Relaxed structures: Li3Au3H4F2

In Li3Au3H4F2, every Li atom was replaced by Na, K or Ag. Each began in the structure of Li3Au3H4F2, and the atoms and the lattice relaxed within its symmetry.

Li3Au3H4F2 (Cm), relaxed in PBEsol (our DFT code):
{"group": "Cm", "cell": {"a": 5.43, "b": 9.269, "c": 5.559, "beta": 108.46}, "sites": [["Au", "2a", 0.1584, 0, 0.4866], ["Au", "4b", 0.1867, 0.3359, 0.5469], ["F", "4b", 0.0457, 0.3317, 0.1394], ["H", "2a", 0.0592, 0, 0.1726], ["H", "2a", 0.2437, 0, 0.8005], ["H", "4b", 0.2967, 0.3468, 0.8436], ["Li", "2a", 0.1176, 0.5, 0.9816], ["Li", "4b", 0.1815, 0.1746, 0.9994]]}

Li3Au3H4F2 (Cm), relaxed in LDA (GPAW):
{"group": "Cm", "cell": {"a": 5.325, "b": 9.103, "c": 5.529, "beta": 108.34}, "sites": [["Au", "2a", 0.1589, 0, 0.485], ["Au", "4b", 0.1864, 0.3349, 0.5482], ["F", "4b", 0.0463, 0.3314, 0.1391], ["H", "2a", 0.0556, 0, 0.1683], ["H", "2a", 0.2463, 0, 0.8014], ["H", "4b", 0.297, 0.3459, 0.8485], ["Li", "2a", 0.1216, 0.5, 0.9811], ["Li", "4b", 0.1792, 0.1728, 0.9963]]}

Li3Au3H4F2 (Cm), relaxed in vdW-DF2 (SIESTA):
{"group": "Cm", "cell": {"a": 5.871, "b": 9.892, "c": 5.726, "beta": 108.52}, "sites": [["Au", "2a", 0.1624, 0, 0.4794], ["Au", "4b", 0.1883, 0.3369, 0.5505], ["F", "4b", 0.0393, 0.3321, 0.1319], ["H", "2a", 0.0763, 0, 0.1698], ["H", "2a", 0.2416, 0, 0.7905], ["H", "4b", 0.298, 0.348, 0.8428], ["Li", "2a", 0.0931, 0.5, 0.9772], ["Li", "4b", 0.1876, 0.1773, 0.0164]]}

Na3Au3H4F2 (Cm), relaxed in r2SCAN (our DFT code):
{"group": "Cm", "cell": {"a": 6.294, "b": 10.605, "c": 5.756, "beta": 110.25}, "sites": [["Au", "2a", 0.126, 0, 0.4847], ["Au", "4b", 0.2017, 0.3367, 0.5442], ["F", "4b", 0.058, 0.3351, 0.1565], ["H", "2a", 0.0276, 0, 0.1815], ["H", "2a", 0.2343, 0, 0.7888], ["H", "4b", 0.301, 0.3367, 0.8303], ["Na", "2a", 0.1252, 0.5, 0.9565], ["Na", "4b", 0.1828, 0.1672, 0.0133]]}

Na3Au3H4F2 (Cm), relaxed in vdW-DF2 (SIESTA):
{"group": "Cm", "cell": {"a": 6.498, "b": 11.116, "c": 5.89, "beta": 111.22}, "sites": [["Au", "2a", 0.1874, 0, 0.5179], ["Au", "4b", 0.1413, 0.3369, 0.4524], ["F", "4b", 0.2807, 0.3312, 0.8515], ["H", "2a", 0.0891, 0, 0.2115], ["H", "2a", 0.2841, 0, 0.8235], ["H", "4b", 0.0434, 0.3407, 0.1644], ["Na", "2a", 0.1986, 0.5, 0.0164], ["Na", "4b", 0.1551, 0.1666, 0.9972]]}

K3Au3H4F2 (Cm), relaxed in r2SCAN (our DFT code):
{"group": "Cm", "cell": {"a": 7.303, "b": 12.686, "c": 5.955, "beta": 112.97}, "sites": [["Au", "2a", 0.2473, 0, 0.5113], ["Au", "4b", 0.113, 0.3408, 0.4647], ["F", "4b", 0.2571, 0.3418, 0.8428], ["H", "2a", 0.141, 0, 0.2121], ["H", "2a", 0.3377, 0, 0.8095], ["H", "4b", 0.0185, 0.3359, 0.1837], ["K", "2a", 0.2308, 0.5, 0.091], ["K", "4b", 0.133, 0.1672, 0.9468]]}

Ag3Au3H4F2 (Cm), unstable to distortion according to a learned potential, relaxed in LDA (GPAW):
{"group": "Cm", "cell": {"a": 5.572, "b": 10.092, "c": 5.689, "beta": 108.37}, "sites": [["Ag", "2a", 0.171, 0.5, 0.9164], ["Ag", "4b", 0.1241, 0.1324, 0.946], ["Au", "2a", 0.2127, 0, 0.4925], ["Au", "4b", 0.1684, 0.3051, 0.5612], ["F", "4b", 0.0727, 0.326, 0.178], ["H", "2a", 0.0678, 0, 0.1791], ["H", "2a", 0.3051, 0, 0.8148], ["H", "4b", 0.2566, 0.3065, 0.8634]]}

Ag3Au3H4F2 (Cm), unstable to distortion according to a learned potential, relaxed in r2SCAN (our DFT code):
{"group": "Cm", "cell": {"a": 5.842, "b": 10.505, "c": 5.718, "beta": 108.96}, "sites": [["Ag", "2a", 0.1625, 0.5, 0.0788], ["Ag", "4b", 0.2066, 0.1322, 0.0525], ["Au", "2a", 0.1405, 0, 0.5062], ["Au", "4b", 0.1566, 0.3124, 0.4375], ["F", "4b", 0.2644, 0.3268, 0.8198], ["H", "2a", 0.0309, 0, 0.1914], ["H", "2a", 0.2659, 0, 0.8154], ["H", "4b", 0.0726, 0.3072, 0.1443]]}

Ag3Au3H4F2 (Cm), unstable to distortion according to a learned potential, relaxed in vdW-DF2 (SIESTA):
{"group": "Cm", "cell": {"a": 6.376, "b": 10.984, "c": 5.908, "beta": 108.22}, "sites": [["Ag", "2a", 0.2181, 0.5, 0.0983], ["Ag", "4b", 0.1913, 0.1377, 0.0207], ["Au", "2a", 0.1701, 0, 0.512], ["Au", "4b", 0.1336, 0.3223, 0.4385], ["F", "4b", 0.2638, 0.3298, 0.8248], ["H", "2a", 0.0701, 0, 0.2032], ["H", "2a", 0.2732, 0, 0.8136], ["H", "4b", 0.0455, 0.3197, 0.1524]]}
